Relaxed point defects in TiCoGa5 (P4/mmm)

Each is one defect in a periodic cell, named by the atoms that it adds and removes. Nearby atoms may have rearranged, and its site needn't be the most stable one. Unless it was free, the lattice is the bulk crystal's, which may come from another functional.

One Ti vacancy (Co8Ga40Ti7), relaxed in r2SCAN:
55
Lattice="0 8.0614 -6.4291 8.0614 0 -6.4291 0 -8.0614 -6.4291" pbc="T T T"
Ga 6.096 0 -17.423
Ga 6.04 0 -14.788
Ga 6.047 -2.014 -12.858
Ti 4.028 0 -12.858
Ga 6.047 2.014 -12.858
Ga 0 -1.966 -10.993
Ga 1.966 0 -10.993
Ga 0 1.966 -10.993
Ga 4.038 -6.053 -10.949
Ga 2.008 -4.023 -10.949
Ga 6.053 -4.038 -10.949
Ga 4.023 -2.008 -10.949
Ga 6.04 0 -10.928
Ga 4.023 2.008 -10.949
Ga 2.008 4.023 -10.949
Ga 6.053 4.038 -10.949
Ga 4.038 6.053 -10.949
Co 4.031 -4.031 -9.644
Co 0 0 -9.612
Co 4.031 0 -9.644
Co 4.031 4.031 -9.644
Ga 0 -2.022 -8.359
Ga 2.022 0 -8.359
Ga 0 2.022 -8.359
Ga 4.023 -6.053 -8.338
Ga 2.008 -4.038 -8.338
Ga 6.053 -4.023 -8.338
Ga 4.038 -2.008 -8.338
Ga 6.096 0 -8.294
Ga 4.038 2.008 -8.338
Ga 2.008 4.038 -8.338
Ga 6.053 4.023 -8.338
Ga 4.023 6.053 -8.338
Ga 1.967 -6.094 -6.429
Ti 0 -4.034 -6.429
Ti 4.031 -4.031 -6.429
Ga 2.014 -2.014 -6.429
Ga 6.094 -1.967 -6.429
Ti 0 0 -6.429
Ti 4.034 0 -6.429
Ga 2.014 2.014 -6.429
Ga 6.094 1.967 -6.429
Ti 0 4.034 -6.429
Ti 4.031 4.031 -6.429
Ga 1.967 6.094 -6.429
Ga 0 -2.022 -4.499
Ga 2.022 0 -4.499
Ga 0 2.022 -4.499
Co 0 -4.031 -3.215
Co 0 0 -3.246
Co 4.031 0 -3.215
Co 0 4.031 -3.215
Ga 0 -1.966 -1.865
Ga 1.966 0 -1.865
Ga 0 1.966 -1.865

One Co vacancy (Co7Ga40Ti8), relaxed in r2SCAN:
55
Lattice="0 8.0614 -6.4291 8.0614 0 -6.4291 0 -8.0614 -6.4291" pbc="T T T"
Ga 6.126 0 -17.379
Co 4.128 0 -16.073
Ga 6.126 0 -14.767
Ti 4.031 0 -12.858
Ga 6.042 -2.02 -12.84
Ga 6.042 2.02 -12.84
Ga 4.051 -6.046 -10.949
Ga 6.046 -4.051 -10.949
Ga 2.015 -4.011 -10.949
Ga 4.011 -2.015 -10.949
Ga 0 -1.936 -10.95
Ga 1.936 0 -10.95
Ga 6.013 0 -10.931
Ga 0 1.936 -10.95
Ga 4.011 2.015 -10.949
Ga 2.015 4.011 -10.949
Ga 6.046 4.051 -10.949
Ga 4.051 6.046 -10.949
Co 4.031 -4.031 -9.644
Co 0 -3.933 -9.644
Co 3.933 0 -9.644
Co 0 3.933 -9.644
Co 4.031 4.031 -9.644
Ga 6.013 0 -8.357
Ga 4.051 -6.046 -8.338
Ga 6.046 -4.051 -8.338
Ga 2.015 -4.011 -8.338
Ga 4.011 -2.015 -8.338
Ga 0 -1.936 -8.338
Ga 1.936 0 -8.338
Ga 0 1.936 -8.338
Ga 4.011 2.015 -8.338
Ga 2.015 4.011 -8.338
Ga 6.046 4.051 -8.338
Ga 4.051 6.046 -8.338
Ga 2.02 -6.042 -6.447
Ti 0 -4.031 -6.429
Ti 4.031 -4.031 -6.429
Ga 2.02 -2.02 -6.411
Ga 6.042 -2.02 -6.447
Ti 0 0 -6.426
Ti 4.031 0 -6.429
Ga 2.02 2.02 -6.411
Ga 6.042 2.02 -6.447
Ti 0 4.031 -6.429
Ti 4.031 4.031 -6.429
Ga 2.02 6.042 -6.447
Ga 0 -2.048 -4.502
Ga 2.048 0 -4.502
Ga 0 2.048 -4.502
Co 0 0 -3.215
Ga 0 -2.048 -1.928
Ga 2.048 0 -1.928
Ga 0 2.048 -1.928
Ti 0 0 -0.003

One Ga vacancy (Co8Ga39Ti8), relaxed in r2SCAN:
55
Lattice="0 8.0614 -6.4291 8.0614 0 -6.4291 0 -8.0614 -6.4291" pbc="T T T"
Ga 6.035 0.019 -17.365
Co 4.022 0.008 -16.048
Ga 6.057 0.019 -14.781
Ga 6.055 -6.046 -12.858
Ti 7.99 -3.959 -12.858
Ga 2.015 -2.006 -12.858
Ga 6.046 -2.015 -12.858
Ti 4.102 -0.071 -12.858
Ga 6.037 2.015 -12.858
Ga 2.015 0.099 -11.052
Ga 0.099 2.015 -11.052
Ga 3.931 2.015 -11.052
Ga 2.015 3.931 -11.052
Ga 4.026 -6.046 -10.903
Ga 6.035 -4.05 -10.936
Ga 2.015 -4.036 -10.903
Ga 0.019 -2.026 -10.936
Ga 4.011 -2.026 -10.936
Ga 6.057 0.019 -10.936
Ga 6.057 4.011 -10.936
Ga 4.011 6.057 -10.936
Co 0.008 0.008 -9.669
Co 4.022 0.008 -9.669
Co 4.022 4.022 -9.669
Co 0.008 -4.039 -9.619
Co 4.022 -4.039 -9.619
Ga 6.057 -4.05 -8.352
Ga 0.019 -2.005 -8.352
Ga 4.011 -2.005 -8.352
Ga 2.015 0.005 -8.384
Ga 6.035 0.019 -8.352
Ga 0.005 2.015 -8.384
Ga 4.026 2.015 -8.384
Ga 2.015 4.026 -8.384
Ga 6.035 4.011 -8.352
Ga 4.011 6.035 -8.352
Ga 3.931 -6.046 -8.236
Ga 2.015 -4.13 -8.236
Ti 4.102 -3.959 -6.429
Ga 2.015 -2.024 -6.429
Ga 6.046 -2.015 -6.429
Ti 7.99 -0.071 -6.429
Ti 0.015 0.015 -6.429
Ti 4.016 0.015 -6.429
Ga 2.015 2.015 -6.429
Ti 0.015 4.016 -6.429
Ti 4.016 4.016 -6.429
Ga 0.019 -2.005 -4.507
Ga 2.015 0.005 -4.474
Ga 0.005 2.015 -4.474
Co 0.008 -4.039 -3.239
Co 0.008 0.008 -3.19
Ga 0.019 -2.026 -1.922
Ga 2.015 0.099 -1.807
Ga 0.099 2.015 -1.807
